Relaxed structures: Pnma GeSe(100) on R-3m NaYS2(0001)

3 cells of GeSe(100) on 4 of NaYS2(0001), with [010] along [11-20]; the film is strained by +4.6% and +0.0% in the plane and −0.9% along its normal. The learned potential PET-MAD placed the film on the substrate, for up to three pairs of terminations. DFT then relaxed up to 6 Å on each side of the interface, with the rest of the substrate held and the rest of the film rigid, and the same atoms of each slab alone.

The interface (30 Ge, 12 Na, 24 S, 30 Se and 12 Y atoms), relaxed in r2SCAN+rVV10:
108
Lattice="-1.9793 3.4283 0 -11.8761 -6.8567 0 0 0 60.48" pbc="T T F"
Na -9.927 -3.445 7.341
Na -3.988 -0.017 7.341
S -7.933 -4.58 8.69
S -1.995 -1.152 8.69
S -11.868 -4.564 8.751
S -5.93 -1.136 8.751
Y -7.899 -2.277 10.202
Y -1.961 1.151 10.202
Y -9.919 -5.727 10.268
Y -3.981 -2.298 10.268
S -9.876 -3.414 11.743
S -5.961 -3.441 11.746
S -3.938 0.014 11.743
S -0.023 -0.012 11.746
Na -11.876 -4.571 13.521
Na -7.917 -4.571 13.521
Na -5.938 -1.143 13.521
Na -1.979 -1.143 13.521
S -9.897 -5.714 15.283
S -7.917 -2.286 15.283
S -3.959 -2.286 15.283
S -1.979 1.143 15.283
Y -9.897 -3.428 16.799
Y -5.938 -3.428 16.799
Y -3.959 0 16.799
Y 0 0 16.799
S -11.876 -4.571 18.314
S -7.917 -4.571 18.314
S -5.938 -1.143 18.314
S -1.979 -1.143 18.314
Na -9.897 -5.714 20.076
Na -7.917 -2.286 20.076
Na -3.959 -2.286 20.076
Na -1.979 1.143 20.076
S -5.938 -3.424 21.825
S -3.965 0 21.847
S -11.863 -6.847 21.886
S -9.926 -3.443 21.881
Y -7.895 -4.555 23.348
Y -11.917 -4.592 23.434
Y -5.954 -1.146 23.351
Y -1.973 -1.135 23.375
S -9.889 -5.707 24.932
S -7.888 -2.265 24.86
S -3.991 -2.296 24.873
S -2.017 1.125 24.905
Na -9.812 -3.378 26.212
Na -4.039 -0.032 26.3
Ge -6.297 -3.542 28.397
Ge -10.372 -5.897 28.735
Ge -2.212 -1.193 28.66
Se -5.821 -0.983 28.66
Se -1.774 1.351 28.896
Se -9.896 -3.331 29.007
Se -6.733 -3.792 30.955
Se -2.879 -1.572 31.036
Se -10.814 -6.15 31.21
Ge -5.346 -0.711 31.154
Ge -9.135 -2.894 31.399
Ge -1.375 1.585 31.409
Ge -9.184 -5.197 34.033
Ge -5.226 -2.911 34.033
Ge -1.267 -0.625 34.033
Se -11.614 -4.324 34.303
Se -7.656 -2.038 34.303
Se -3.697 0.247 34.303
Se -8.644 -4.897 36.504
Se -4.685 -2.611 36.504
Se -0.726 -0.326 36.504
Ge -12.152 -4.629 36.775
Ge -8.193 -2.344 36.775
Ge -4.234 -0.058 36.775
Ge -10.209 -5.81 39.437
Ge -6.25 -3.525 39.437
Ge -2.291 -1.239 39.437
Se -9.758 -3.254 39.705
Se -5.8 -0.969 39.705
Se -1.841 1.317 39.705
Se -10.746 -6.117 41.908
Se -6.788 -3.832 41.908
Se -2.829 -1.546 41.908
Ge -9.217 -2.958 42.177
Ge -5.259 -0.672 42.177
Ge -1.3 1.614 42.177
Ge -9.184 -5.197 44.844
Ge -5.226 -2.911 44.844
Ge -1.267 -0.625 44.844
Se -11.614 -4.324 45.113
Se -7.656 -2.038 45.113
Se -3.697 0.247 45.113
Se -8.644 -4.897 47.315
Se -4.685 -2.611 47.315
Se -0.726 -0.326 47.315
Ge -12.152 -4.629 47.585
Ge -8.193 -2.344 47.585
Ge -4.234 -0.058 47.585
Ge -10.211 -5.803 50.373
Ge -6.253 -3.517 50.373
Ge -2.294 -1.232 50.373
Se -9.746 -3.249 50.586
Se -5.787 -0.963 50.586
Se -1.828 1.322 50.586
Se -10.74 -6.112 52.827
Se -6.782 -3.827 52.827
Se -2.823 -1.541 52.827
Ge -9.238 -2.956 53.032
Ge -5.279 -0.671 53.032
Ge -1.32 1.615 53.032

The strained slab of Pnma GeSe(100) alone (30 Ge and 30 Se atoms), relaxed in r2SCAN+rVV10:
60
Lattice="-1.9793 3.4283 0 -11.8761 -6.8567 0 0 0 38.4" pbc="T T F"
Ge -10.28 -5.809 7.007
Ge -6.319 -3.522 7.009
Ge -2.363 -1.237 7.006
Se -9.807 -3.25 7.194
Se -5.846 -0.963 7.193
Se -1.889 1.322 7.194
Se -10.788 -6.106 9.453
Se -6.827 -3.821 9.456
Se -2.869 -1.534 9.453
Ge -9.281 -2.951 9.659
Ge -5.321 -0.664 9.658
Ge -1.364 1.621 9.659
Ge -9.227 -5.193 12.426
Ge -5.269 -2.908 12.426
Ge -1.31 -0.622 12.426
Se -11.658 -4.32 12.695
Se -7.699 -2.035 12.695
Se -3.74 0.251 12.695
Se -8.687 -4.893 14.896
Se -4.728 -2.608 14.896
Se -0.769 -0.322 14.896
Ge -12.195 -4.626 15.167
Ge -8.236 -2.34 15.167
Ge -4.277 -0.055 15.167
Ge -10.252 -5.807 17.829
Ge -6.293 -3.522 17.829
Ge -2.334 -1.236 17.829
Se -9.802 -3.251 18.097
Se -5.843 -0.965 18.097
Se -1.884 1.32 18.097
Se -10.79 -6.114 20.3
Se -6.831 -3.828 20.3
Se -2.872 -1.543 20.3
Ge -9.26 -2.954 20.569
Ge -5.302 -0.669 20.569
Ge -1.343 1.617 20.569
Ge -9.227 -5.193 23.236
Ge -5.269 -2.908 23.236
Ge -1.31 -0.622 23.236
Se -11.658 -4.32 23.505
Se -7.699 -2.035 23.505
Se -3.74 0.251 23.505
Se -8.687 -4.893 25.707
Se -4.728 -2.608 25.707
Se -0.769 -0.322 25.707
Ge -12.195 -4.626 25.978
Ge -8.236 -2.34 25.978
Ge -4.277 -0.055 25.978
Ge -10.255 -5.8 28.765
Ge -6.296 -3.514 28.765
Ge -2.337 -1.228 28.765
Se -9.789 -3.246 28.978
Se -5.83 -0.96 28.978
Se -1.871 1.326 28.978
Se -10.783 -6.109 31.219
Se -6.825 -3.823 31.219
Se -2.866 -1.538 31.219
Ge -9.281 -2.953 31.425
Ge -5.322 -0.667 31.425
Ge -1.363 1.618 31.425
